Crystal record: Ba4MgZnBi4 (I222)

This crystal was built from Ba2MgBi2 (Ibam; itself a constructed crystal) by replacing 50% of the Mg by Zn in an ordered pattern.

How was it computed?
VASP relaxed the cell in HSE06, with PBE PAW potentials (Mg, Zn, Ba_sv_GW, Bi_d), a 520 eV cutoff, Gaussian smearing of 0.02 eV, 25% exact exchange screened at 0.2 1/Å, and energies, forces and stresses corrected to twice the k-points along each axis by r2SCAN's change. A copy was also relaxed with r2SCAN (VASP).

Computing times, on virtual CPUs of a shared Intel Xeon server
Method | k-points | One run
HSE06 (VASP) | 2×2×2 | 6.3 min on 16 CPUs
r2SCAN (VASP) | 5×5×5 | 8.8 min on 16 CPUs
SCAN+rVV10 (VASP) | 5×5×5 | 18 min on 8 CPUs
PBE0 (VASP) | 2×2×2 | 5 min on 16 CPUs
One run is the wall time to compute the 10-atom cell from scratch, at fixed geometry with those k-points, plus any analysis of its bands, orbitals and charges, which differs between methods. Semilocal runs correct the energies, forces and stresses of HSE06 (VASP) and PBE0 (VASP) for a coarse k-mesh, and a single run's time leaves them out.

Spin-orbit coupling is left out of the properties listed below, though the crystal holds Bi. The HSE06 k-mesh is coarse, which can put its gap about 0.05 eV off.

What does the calculation predict?
Property | HSE06 | r2SCAN
Band gap (eV) | 0.85 | 0.68
Formation energy (eV/atom) | −0.947 | −0.980
Volume per atom (Å³) | 38.74 | 38.84

In HSE06 the gap is indirect; the valence edge is mainly Bi p; the conduction edge is mainly Ba d and Bi p. PBE0 typically makes a semiconductor's gap 0.5 eV too wide. The hybrid PBE0 in the program VASP disagrees on the band gap, giving 1.45 eV. PBEsol in the program VASP disagrees on the band gap, giving 0.32 eV.

What is known of its stability?
At 0 K, the machine-learned potential PET-OMat-S finds no imaginary vibration in a supercell of 80 atoms. Its HSE06 energy of mixing from Ba2MgBi2 and Ba2ZnBi2 in the Ibam structure is +4 meV/atom.

Where are the atoms?
The crystal is orthorhombic (I222). Its primitive cell in POSCAR format:
Ba4MgZnBi4
1.0
-3.7181 7.2652 3.5856
3.7181 -7.2652 3.5856
3.7181 7.2652 -3.5856
Zn Mg Ba Bi
1 1 4 4
Direct
0.75 0.75 0
0.25 0.25 0
0.8573 0.6946 0.5623
0.1322 0.295 0.4377
0.6427 0.205 0.8372
0.3678 0.8054 0.1628
0.6192 0.7171 0.3254
0.3917 0.2938 0.6746
0.8808 0.2062 0.0979
0.1083 0.7829 0.9021